Relaxed structures from a DFT study of the etch step (*Si)3SiH + HCl(g) → (*Si)3SiCl + H2(g) (HCl replacing H) on Si(111), with one H on each top Si atom

They can include metastable forms and reference structures, such as a clean host or a free molecule. Learned potentials proposed many of the starting structures, and made any amorphous part.

A slab (ClH19Si54), relaxed in r2SCAN+rVV10 with the first 27 atoms held:
74
Lattice="11.531 0 0 -5.7655 9.9861 0 0 0 25" pbc="T T F"
H 1.922 1.11 6
H 5.765 1.11 6
H 9.609 1.11 6
H 0 4.438 6
H 3.844 4.438 6
H 7.687 4.438 6
H -1.922 7.767 6
H 1.922 7.767 6
H 5.766 7.767 6
Si 1.922 1.11 7.496
Si 5.765 1.11 7.496
Si 9.609 1.11 7.496
Si 0 4.438 7.496
Si 3.844 4.438 7.496
Si 7.687 4.438 7.496
Si -1.922 7.767 7.496
Si 1.922 7.767 7.496
Si 5.766 7.767 7.496
Si 0 0 8.28
Si 3.844 0 8.28
Si 7.687 0 8.28
Si -1.922 3.329 8.28
Si 1.922 3.329 8.28
Si 5.766 3.329 8.28
Si -3.844 6.657 8.28
Si 0 6.657 8.28
Si 3.844 6.657 8.28
Si 0.001 -0.001 10.629
Si 3.844 0 10.63
Si 7.688 -0.001 10.629
Si -1.922 3.329 10.629
Si 1.922 3.328 10.63
Si 5.766 3.327 10.63
Si -3.841 6.658 10.628
Si -0.001 6.657 10.629
Si 3.844 6.658 10.629
Si 0 2.218 11.415
Si 3.845 2.218 11.422
Si 7.689 2.218 11.415
Si -1.921 5.546 11.418
Si 1.922 5.547 11.413
Si 5.768 5.548 11.411
Si -3.843 8.876 11.416
Si 0.001 8.876 11.417
Si 3.845 8.876 11.416
Si 0.001 2.217 13.765
Si 3.845 2.21 13.777
Si 7.689 2.217 13.765
Si -1.921 5.547 13.77
Si 1.915 5.55 13.764
Si 5.775 5.551 13.761
Si -3.842 8.875 13.767
Si 0 8.875 13.768
Si 3.845 8.876 13.768
Si 1.917 1.105 14.535
Si 5.773 1.105 14.535
Si 9.611 1.109 14.53
Si 0.001 4.434 14.531
Si 3.846 4.442 14.503
Si 7.69 4.434 14.53
Si -1.921 7.766 14.533
Si 1.923 7.767 14.531
Si 5.767 7.767 14.53
H 1.906 1.1 16.028
H 5.783 1.103 16.029
H 9.612 1.109 16.025
H 0.007 4.434 16.027
H 7.683 4.435 16.026
H 3.85 4.48 16.005
H -1.921 7.766 16.028
H 1.924 7.762 16.026
H 5.768 7.761 16.025
H 3.861 3.143 17.296
Cl 3.771 2.333 18.292

A slab (ClH19Si54), relaxed in r2SCAN+rVV10 with the first 27 atoms held:
74
Lattice="11.531 0 0 -5.7655 9.9861 0 0 0 25" pbc="T T F"
H 1.922 1.11 6
H 5.765 1.11 6
H 9.609 1.11 6
H 0 4.438 6
H 3.844 4.438 6
H 7.687 4.438 6
H -1.922 7.767 6
H 1.922 7.767 6
H 5.766 7.767 6
Si 1.922 1.11 7.496
Si 5.765 1.11 7.496
Si 9.609 1.11 7.496
Si 0 4.438 7.496
Si 3.844 4.438 7.496
Si 7.687 4.438 7.496
Si -1.922 7.767 7.496
Si 1.922 7.767 7.496
Si 5.766 7.767 7.496
Si 0 0 8.28
Si 3.844 0 8.28
Si 7.687 0 8.28
Si -1.922 3.329 8.28
Si 1.922 3.329 8.28
Si 5.766 3.329 8.28
Si -3.844 6.657 8.28
Si 0 6.657 8.28
Si 3.844 6.657 8.28
Si 0.001 0 10.63
Si 7.688 -0.001 10.629
Si -1.921 3.328 10.629
Si 1.922 3.327 10.629
Si 5.767 3.328 10.63
Si -3.843 6.657 10.63
Si -0.002 6.657 10.627
Si 3.845 6.658 10.629
Si -1.922 9.985 10.629
Si 0.001 2.218 11.418
Si 3.845 2.218 11.416
Si 7.689 2.218 11.418
Si -1.921 5.546 11.416
Si 1.922 5.548 11.41
Si 5.767 5.547 11.416
Si -3.843 8.876 11.419
Si 0.001 8.875 11.413
Si 3.845 8.876 11.417
Si 0.002 2.217 13.77
Si 3.847 2.209 13.769
Si 7.689 2.216 13.77
Si -1.921 5.546 13.767
Si 5.774 5.55 13.769
Si 1.914 5.551 13.76
Si -3.841 8.876 13.771
Si 0.001 8.873 13.762
Si 3.845 8.876 13.769
Si 1.924 1.108 14.535
Si 5.771 1.101 14.531
Si 9.611 1.108 14.534
Si 0.001 4.436 14.531
Si 3.841 4.439 14.501
Si 7.692 4.434 14.534
Si -1.919 7.764 14.531
Si 1.923 7.767 14.528
Si 5.767 7.768 14.533
H 1.927 1.11 16.03
H 5.768 1.091 16.025
H 9.61 1.107 16.029
H 0.01 4.441 16.026
H 7.695 4.439 16.029
H 3.807 4.458 16.005
H -1.914 7.764 16.026
H 1.92 7.762 16.024
H 5.766 7.764 16.029
H 4.845 3.677 17.274
Cl 5.529 3.307 18.299

A slab (ClH17Si54), relaxed in r2SCAN+rVV10 with the first 27 atoms held:
72
Lattice="11.531 0 0 -5.7655 9.9861 0 0 0 25" pbc="T T F"
H 1.922 1.11 6
H 5.765 1.11 6
H 9.609 1.11 6
H 0 4.438 6
H 3.844 4.438 6
H 7.687 4.438 6
H -1.922 7.767 6
H 1.922 7.767 6
H 5.766 7.767 6
Si 1.922 1.11 7.496
Si 5.765 1.11 7.496
Si 9.609 1.11 7.496
Si 0 4.438 7.496
Si 3.844 4.438 7.496
Si 7.687 4.438 7.496
Si -1.922 7.767 7.496
Si 1.922 7.767 7.496
Si 5.766 7.767 7.496
Si 0 0 8.28
Si 3.844 0 8.28
Si 7.687 0 8.28
Si -1.922 3.329 8.28
Si 1.922 3.329 8.28
Si 5.766 3.329 8.28
Si -3.844 6.657 8.28
Si 0 6.657 8.28
Si 3.844 6.657 8.28
Si 7.688 0 10.631
Si -1.92 3.328 10.63
Si 1.922 3.326 10.629
Si 5.768 3.328 10.628
Si -3.84 6.659 10.629
Si -0.001 6.657 10.628
Si 3.845 6.659 10.629
Si -5.765 9.985 10.63
Si -1.921 9.984 10.628
Si 0.001 2.219 11.417
Si 3.845 2.219 11.411
Si 7.689 2.219 11.419
Si -1.92 5.545 11.419
Si 1.923 5.547 11.412
Si 5.768 5.546 11.411
Si -3.843 8.877 11.42
Si 0.002 8.876 11.417
Si 3.845 8.878 11.418
Si 0.004 2.218 13.769
Si 3.846 2.209 13.764
Si 7.69 2.219 13.769
Si -1.919 5.546 13.771
Si 1.916 5.553 13.764
Si 5.776 5.554 13.763
Si -3.844 8.876 13.772
Si 0.004 8.876 13.769
Si 3.844 8.875 13.771
Si 1.924 1.109 14.538
Si 5.77 1.108 14.535
Si 9.613 1.109 14.531
Si 0.002 4.434 14.537
Si 3.847 4.438 14.492
Si 7.69 4.437 14.536
Si -1.919 7.767 14.533
Si 1.924 7.768 14.537
Si 5.766 7.769 14.538
H 1.926 1.107 16.033
H 5.766 1.105 16.029
H 9.615 1.11 16.026
H 0.004 4.44 16.031
H 7.69 4.441 16.031
H -1.915 7.767 16.028
H 1.918 7.763 16.031
H 5.769 7.765 16.032
Cl 3.85 4.437 16.581
